Relaxed structures from a DFT study of H2O adsorbed on Co(0001)

They can include metastable forms and reference structures, such as a clean host or a free molecule. Learned potentials proposed many of the starting structures, and made any amorphous part.

A slab (Co64H2O, net moment 103.9 μB), relaxed in rev-vdW-DF2 with the first 32 atoms held:
67
Lattice="9.913 0 0 -4.9565 8.5849 0 0 0 22.5" pbc="T T F"
Co 0 1.431 6
Co 2.478 1.431 6
Co 4.957 1.431 6
Co 7.435 1.431 6
Co -1.239 3.577 6
Co 1.239 3.577 6
Co 3.717 3.577 6
Co 6.196 3.577 6
Co -2.478 5.723 6
Co 0 5.723 6
Co 2.478 5.723 6
Co 4.957 5.723 6
Co -3.717 7.87 6
Co -1.239 7.87 6
Co 1.239 7.87 6
Co 3.717 7.87 6
Co 1.239 0.715 8.001
Co 3.717 0.715 8.001
Co 6.196 0.715 8.001
Co 8.674 0.715 8.001
Co 0 2.862 8.001
Co 2.478 2.862 8.001
Co 4.957 2.862 8.001
Co 7.435 2.862 8.001
Co -1.239 5.008 8.001
Co 1.239 5.008 8.001
Co 3.717 5.008 8.001
Co 6.196 5.008 8.001
Co -2.478 7.154 8.001
Co 0 7.154 8.001
Co 2.478 7.154 8.001
Co 4.957 7.154 8.001
Co 0.01 1.428 10.036
Co 7.445 1.428 10.035
Co -1.229 3.572 10.042
Co 1.248 3.569 10.039
Co 3.727 3.573 10.037
Co 6.206 3.57 10.038
Co -2.467 5.716 10.036
Co 0.008 5.715 10.035
Co 2.488 5.718 10.041
Co 4.966 5.718 10.041
Co -3.709 7.863 10.033
Co 1.251 7.863 10.033
Co 3.727 7.863 10.041
Co 2.501 1.419 10.058
Co 4.954 1.418 10.056
Co -1.229 7.88 10.055
Co 1.225 0.708 11.965
Co 6.223 0.708 11.966
Co 8.681 0.711 11.984
Co 0.006 2.857 11.985
Co 2.475 2.872 11.973
Co 4.973 2.871 11.972
Co 7.443 2.857 11.982
Co -1.232 5.005 11.984
Co 1.244 5.005 11.983
Co 3.724 5.007 11.983
Co 6.204 5.005 11.983
Co -2.48 7.135 11.965
Co 0.017 7.133 11.965
Co 2.486 7.15 11.987
Co 4.963 7.15 11.986
Co 3.724 0.711 12.08
O 3.722 0.699 14.269
H 4.464 0.112 14.52
H 2.909 0.215 14.519

A slab (Co64H2O, net moment 103.9 μB), relaxed in rev-vdW-DF2 with the first 32 atoms held:
67
Lattice="9.913 0 0 -4.9565 8.5849 0 0 0 22.5" pbc="T T F"
Co 0 1.431 6
Co 2.478 1.431 6
Co 4.957 1.431 6
Co 7.435 1.431 6
Co -1.239 3.577 6
Co 1.239 3.577 6
Co 3.717 3.577 6
Co 6.196 3.577 6
Co -2.478 5.723 6
Co 0 5.723 6
Co 2.478 5.723 6
Co 4.957 5.723 6
Co -3.717 7.87 6
Co -1.239 7.87 6
Co 1.239 7.87 6
Co 3.717 7.87 6
Co 1.239 0.715 8.001
Co 3.717 0.715 8.001
Co 6.196 0.715 8.001
Co 8.674 0.715 8.001
Co 0 2.862 8.001
Co 2.478 2.862 8.001
Co 4.957 2.862 8.001
Co 7.435 2.862 8.001
Co -1.239 5.008 8.001
Co 1.239 5.008 8.001
Co 3.717 5.008 8.001
Co 6.196 5.008 8.001
Co -2.478 7.154 8.001
Co 0 7.154 8.001
Co 2.478 7.154 8.001
Co 4.957 7.154 8.001
Co 0.008 1.425 10.033
Co 4.969 1.424 10.033
Co 7.445 1.425 10.041
Co -1.229 3.574 10.036
Co 6.207 3.574 10.035
Co -2.468 5.718 10.042
Co 0.009 5.716 10.039
Co 2.488 5.719 10.037
Co 4.967 5.716 10.038
Co -3.706 7.863 10.036
Co -1.231 7.862 10.035
Co 1.249 7.864 10.041
Co 3.727 7.864 10.04
Co 2.489 1.441 10.055
Co 1.262 3.565 10.058
Co 3.715 3.564 10.056
Co 1.237 0.696 11.965
Co 3.735 0.695 11.965
Co 6.203 0.711 11.987
Co 8.681 0.711 11.986
Co -0.013 2.855 11.965
Co 4.985 2.854 11.965
Co 7.442 2.858 11.984
Co -1.233 5.003 11.985
Co 1.237 5.018 11.973
Co 3.734 5.017 11.971
Co 6.204 5.004 11.982
Co -2.471 7.151 11.983
Co 0.006 7.151 11.983
Co 2.486 7.154 11.983
Co 4.965 7.151 11.983
Co 2.485 2.857 12.08
O 2.489 2.848 14.269
H 1.698 2.33 14.522
H 3.257 2.294 14.518

A slab (Co64H2O, net moment 103.9 μB), relaxed in rev-vdW-DF2 with the first 32 atoms held:
67
Lattice="9.913 0 0 -4.9565 8.5849 0 0 0 22.5" pbc="T T F"
Co 0 1.431 6
Co 2.478 1.431 6
Co 4.957 1.431 6
Co 7.435 1.431 6
Co -1.239 3.577 6
Co 1.239 3.577 6
Co 3.717 3.577 6
Co 6.196 3.577 6
Co -2.478 5.723 6
Co 0 5.723 6
Co 2.478 5.723 6
Co 4.957 5.723 6
Co -3.717 7.87 6
Co -1.239 7.87 6
Co 1.239 7.87 6
Co 3.717 7.87 6
Co 1.239 0.715 8.001
Co 3.717 0.715 8.001
Co 6.196 0.715 8.001
Co 8.674 0.715 8.001
Co 0 2.862 8.001
Co 2.478 2.862 8.001
Co 4.957 2.862 8.001
Co 7.435 2.862 8.001
Co -1.239 5.008 8.001
Co 1.239 5.008 8.001
Co 3.717 5.008 8.001
Co 6.196 5.008 8.001
Co -2.478 7.154 8.001
Co 0 7.154 8.001
Co 2.478 7.154 8.001
Co 4.957 7.154 8.001
Co 0.01 1.428 10.036
Co 7.445 1.427 10.038
Co -1.228 3.571 10.042
Co 1.247 3.57 10.037
Co 3.728 3.573 10.033
Co 6.208 3.571 10.035
Co -2.466 5.716 10.035
Co 0.009 5.717 10.037
Co 2.489 5.718 10.041
Co 4.966 5.718 10.041
Co -3.709 7.863 10.033
Co 1.251 7.863 10.037
Co 3.728 7.863 10.041
Co 2.502 1.417 10.056
Co 4.955 1.417 10.056
Co -1.228 7.878 10.056
Co 1.227 0.711 11.966
Co 6.22 0.712 11.972
Co 8.683 0.712 11.983
Co 0.009 2.857 11.985
Co 2.476 2.874 11.966
Co 4.971 2.876 11.964
Co 7.442 2.859 11.982
Co -1.233 5.003 11.982
Co 1.246 5.002 11.983
Co 3.725 5.004 11.986
Co 6.203 5.004 11.983
Co -2.484 7.135 11.964
Co 0.015 7.134 11.972
Co 2.489 7.148 11.984
Co 4.964 7.149 11.986
Co 3.723 0.712 12.08
O 3.721 0.721 14.269
H 2.866 0.319 14.528
H 3.651 1.665 14.514

A slab (Co64H2O, net moment 103.9 μB), relaxed in rev-vdW-DF2 with the first 32 atoms held:
67
Lattice="9.913 0 0 -4.9565 8.5849 0 0 0 22.5" pbc="T T F"
Co 0 1.431 6
Co 2.478 1.431 6
Co 4.957 1.431 6
Co 7.435 1.431 6
Co -1.239 3.577 6
Co 1.239 3.577 6
Co 3.717 3.577 6
Co 6.196 3.577 6
Co -2.478 5.723 6
Co 0 5.723 6
Co 2.478 5.723 6
Co 4.957 5.723 6
Co -3.717 7.87 6
Co -1.239 7.87 6
Co 1.239 7.87 6
Co 3.717 7.87 6
Co 1.239 0.715 8.001
Co 3.717 0.715 8.001
Co 6.196 0.715 8.001
Co 8.674 0.715 8.001
Co 0 2.862 8.001
Co 2.478 2.862 8.001
Co 4.957 2.862 8.001
Co 7.435 2.862 8.001
Co -1.239 5.008 8.001
Co 1.239 5.008 8.001
Co 3.717 5.008 8.001
Co 6.196 5.008 8.001
Co -2.478 7.154 8.001
Co 0 7.154 8.001
Co 2.478 7.154 8.001
Co 4.957 7.154 8.001
Co 0.012 1.424 10.035
Co 2.489 1.425 10.042
Co 4.965 1.423 10.037
Co 7.445 1.427 10.033
Co -1.23 3.572 10.041
Co 1.251 3.57 10.035
Co 3.726 3.57 10.037
Co 6.206 3.571 10.041
Co -2.468 5.717 10.041
Co 0.009 5.716 10.033
Co 4.968 5.716 10.037
Co -3.707 7.865 10.037
Co -1.229 7.866 10.036
Co 2.49 5.732 10.056
Co 1.263 7.856 10.056
Co 3.716 7.855 10.056
Co 1.246 0.713 11.982
Co 3.726 0.711 11.985
Co 6.194 0.728 11.967
Co 8.688 0.73 11.964
Co 0.007 2.857 11.983
Co 2.484 2.856 11.982
Co 4.964 2.856 11.983
Co 7.442 2.858 11.986
Co -1.232 5.003 11.986
Co 1.234 4.988 11.964
Co 3.732 4.988 11.972
Co 6.206 5.002 11.984
Co -2.469 7.151 11.983
Co -0.012 7.15 11.966
Co 4.981 7.151 11.972
Co 2.485 7.15 12.08
O 2.481 7.157 14.268
H 1.619 6.769 14.522
H 2.426 8.103 14.515
